Relaxed structures: Immm LiC(101) on Pm-3m BaSnO3(110)

3 cells of LiC(101) on 2 of BaSnO3(110), with [11-1] along [001]; the film is strained by +4.9% and −1.1% in the plane and −0.6% along its normal. The learned potential PET-MAD placed the film on the substrate, for up to three pairs of terminations. DFT then relaxed up to 6 Å on each side of the interface, with the rest of the substrate held and the rest of the film rigid, and the same atoms of each slab alone.

The interface (14 Ba, 42 C, 42 Li, 42 O and 14 Sn atoms), relaxed in r2SCAN+rVV10:
154
Lattice="4.1233 0 0 0 11.6624 0 0 0 53.76" pbc="T T F"
O 2.063 4.471 6.845
O 2.063 10.302 6.845
Ba 0.001 5.684 7.853
Ba 0.001 11.515 7.853
O 0.001 2.621 7.997
O 0.001 8.452 7.997
Sn 2.063 2.974 8.094
Sn 2.063 8.805 8.094
O 2.062 1.304 9.292
O 2.062 7.136 9.292
O 2.058 4.23 9.665
O 2.058 10.061 9.665
O 4.123 0.017 10.924
Sn 2.061 5.826 10.928
O 4.123 5.848 10.924
Sn 2.061 11.657 10.928
Ba 4.121 2.889 10.975
Ba 4.121 8.72 10.975
O 2.062 1.458 12.397
O 2.062 4.373 12.397
O 2.062 7.289 12.397
O 2.062 10.205 12.397
Ba 0 0 13.855
O 0 2.916 13.855
Sn 2.062 2.916 13.855
Ba 0 5.831 13.855
O 0 8.747 13.855
Sn 2.062 8.747 13.855
O 2.062 1.458 15.312
O 2.062 4.373 15.312
O 2.062 7.289 15.312
O 2.062 10.205 15.312
O 0 0 16.77
Sn 2.062 0 16.77
Ba 0 2.916 16.77
O 0 5.831 16.77
Sn 2.062 5.831 16.77
Ba 0 8.747 16.77
O 2.062 1.458 18.228
O 2.062 4.373 18.228
O 2.062 7.289 18.228
O 2.062 10.205 18.228
Ba 0 0 19.686
O 0 2.916 19.686
Sn 2.062 2.916 19.686
Ba 0 5.831 19.686
O 0 8.747 19.686
Sn 2.062 8.747 19.686
O 2.062 1.458 21.144
O 2.062 4.373 21.144
O 2.062 7.289 21.144
O 2.062 10.205 21.144
O 0 0.002 22.617
Ba 0.009 2.919 22.586
Sn 2.06 5.829 22.61
O 4.123 5.864 22.612
Ba 4.122 8.731 22.6
Sn 2.062 11.66 22.602
O 2.083 4.26 23.896
O 2.065 10.156 24.006
O 2.06 1.374 24.148
O 2.043 7.249 24.139
O 0.026 2.817 25.538
Sn 2.087 2.953 25.492
Sn 2.056 8.772 25.522
Ba 4.107 11.655 25.51
Ba 4.087 5.785 25.59
O 4.097 8.718 25.583
O 2.027 4.564 26.622
O 1.894 10.261 26.886
C 2.26 1.651 27.393
C 1.938 7.537 27.463
Li 0.242 9.103 27.474
Li 0.159 2.883 27.56
Li 1.881 5.315 28.255
C 2.734 1.288 28.489
C 1.535 7.607 28.644
Li 1.906 10.993 28.561
C 3.783 4.894 29.082
C 0.511 4.008 29.274
Li 3.65 6.907 29.514
Li 2.368 3.157 29.651
Li 3.133 0.721 30.619
Li 1.472 8.425 30.706
C 1.338 10.707 30.697
Li 0.18 4.503 31.32
C 3.428 7.766 31.643
C 2.883 2.639 31.779
C 0.016 6.742 31.781
C 1.054 11.29 31.772
C 2.183 3.67 31.903
Li 3.315 9.9 32.293
Li 0.745 1.814 32.478
Li 1.988 5.889 32.451
Li 2.56 3.402 34.005
Li 3.935 7.29 34.005
Li 1.186 11.177 34.005
C 1.157 1.657 34.698
C 0.289 2.552 34.702
C 2.532 5.544 34.698
C 1.663 6.44 34.702
C 3.906 9.432 34.698
C 3.038 10.327 34.702
Li 3.013 0.813 35.396
Li 0.264 4.701 35.396
Li 1.639 8.588 35.396
Li 0.85 2.193 36.96
Li 2.224 6.08 36.96
Li 3.598 9.968 36.96
C 3.57 0.447 37.653
C 2.701 1.343 37.657
C 0.821 4.335 37.653
C 4.076 5.23 37.657
C 2.195 8.222 37.653
C 1.327 9.117 37.657
Li 2.677 3.491 38.351
Li 4.051 7.379 38.351
Li 1.302 11.266 38.351
Li 3.262 0.983 39.915
Li 0.513 4.871 39.915
Li 1.888 8.758 39.915
C 0.991 0.133 40.612
C 3.233 3.125 40.608
C 2.365 4.02 40.612
C 0.484 7.013 40.608
C 3.74 7.908 40.612
C 1.859 10.9 40.608
Li 0.966 2.281 41.306
Li 2.341 6.169 41.306
Li 3.715 10.056 41.306
Li 2.93 3.639 42.865
Li 0.181 7.526 42.865
Li 1.556 11.413 42.865
C 1.458 1.833 43.55
C 0.73 2.846 43.56
C 2.832 5.721 43.55
C 2.105 6.734 43.56
C 0.084 9.608 43.55
C 3.479 10.621 43.56
Li 3.387 1.047 44.256
Li 0.639 4.935 44.256
Li 2.013 8.822 44.256
Li 1.214 2.418 45.84
Li 2.589 6.306 45.84
Li 3.963 10.193 45.84
C 3.888 0.627 46.524
C 3.163 1.643 46.517
C 1.139 4.514 46.524
C 0.415 5.531 46.517
C 2.513 8.402 46.524
C 1.789 9.418 46.517
Li 3.12 3.763 46.999
Li 0.371 7.65 46.999
Li 1.746 11.537 46.999

The strained slab of Immm LiC(101) alone (42 C and 42 Li atoms), relaxed in r2SCAN+rVV10:
84
Lattice="4.1233 0 0 0 11.6624 0 0 0 32" pbc="T T F"
Li 0.504 1.865 6.657
Li 1.879 5.752 6.658
Li 3.253 9.64 6.658
C 3.196 0.087 7.13
C 2.472 1.105 7.128
C 0.447 3.974 7.13
C 3.847 4.993 7.128
C 1.821 7.861 7.13
C 1.098 8.88 7.128
Li 2.379 3.19 7.822
Li 3.754 7.078 7.821
Li 1.005 10.965 7.822
Li 2.956 0.678 9.401
Li 0.207 4.566 9.401
Li 1.581 8.454 9.401
C 2.859 2.76 10.085
C 2.133 3.777 10.091
C 0.11 6.647 10.085
C 3.508 7.665 10.091
C 1.485 10.535 10.085
C 0.759 11.552 10.091
Li 0.656 1.965 10.782
Li 2.03 5.853 10.782
Li 3.405 9.74 10.782
Li 2.63 3.328 12.345
Li 4.005 7.216 12.345
Li 1.256 11.103 12.345
C 1.227 1.583 13.039
C 0.359 2.478 13.043
C 2.602 5.47 13.039
C 1.733 6.365 13.043
C 3.976 9.358 13.039
C 3.108 10.253 13.043
Li 3.083 0.739 13.736
Li 0.334 4.627 13.736
Li 1.709 8.514 13.736
Li 0.919 2.119 15.3
Li 2.294 6.006 15.3
Li 3.668 9.893 15.3
C 3.64 0.373 15.994
C 2.771 1.268 15.998
C 0.891 4.26 15.994
C 0.022 5.156 15.998
C 2.265 8.148 15.994
C 1.397 9.043 15.998
Li 2.747 3.417 16.691
Li 4.121 7.304 16.691
Li 1.372 11.192 16.691
Li 3.332 0.909 18.255
Li 0.583 4.796 18.255
Li 1.958 8.684 18.255
C 3.303 3.051 18.949
C 0.554 6.938 18.949
C 1.929 10.826 18.949
C 1.061 0.059 18.953
C 2.435 3.946 18.953
C 3.809 7.833 18.953
Li 1.036 2.207 19.646
Li 2.41 6.095 19.646
Li 3.785 9.982 19.646
Li 3 3.564 21.205
Li 0.251 7.452 21.205
Li 1.626 11.339 21.205
C 1.528 1.759 21.891
C 0.8 2.772 21.9
C 2.902 5.647 21.891
C 2.175 6.66 21.9
C 0.153 9.534 21.891
C 3.549 10.547 21.9
Li 3.457 0.973 22.597
Li 0.709 4.86 22.597
Li 2.083 8.748 22.597
Li 1.284 2.344 24.18
Li 2.659 6.231 24.18
Li 4.033 10.119 24.18
C 3.958 0.553 24.864
C 3.233 1.569 24.858
C 1.209 4.44 24.864
C 0.485 5.457 24.858
C 2.583 8.328 24.864
C 1.859 9.344 24.858
Li 3.19 3.688 25.339
Li 0.441 7.576 25.339
Li 1.816 11.463 25.339
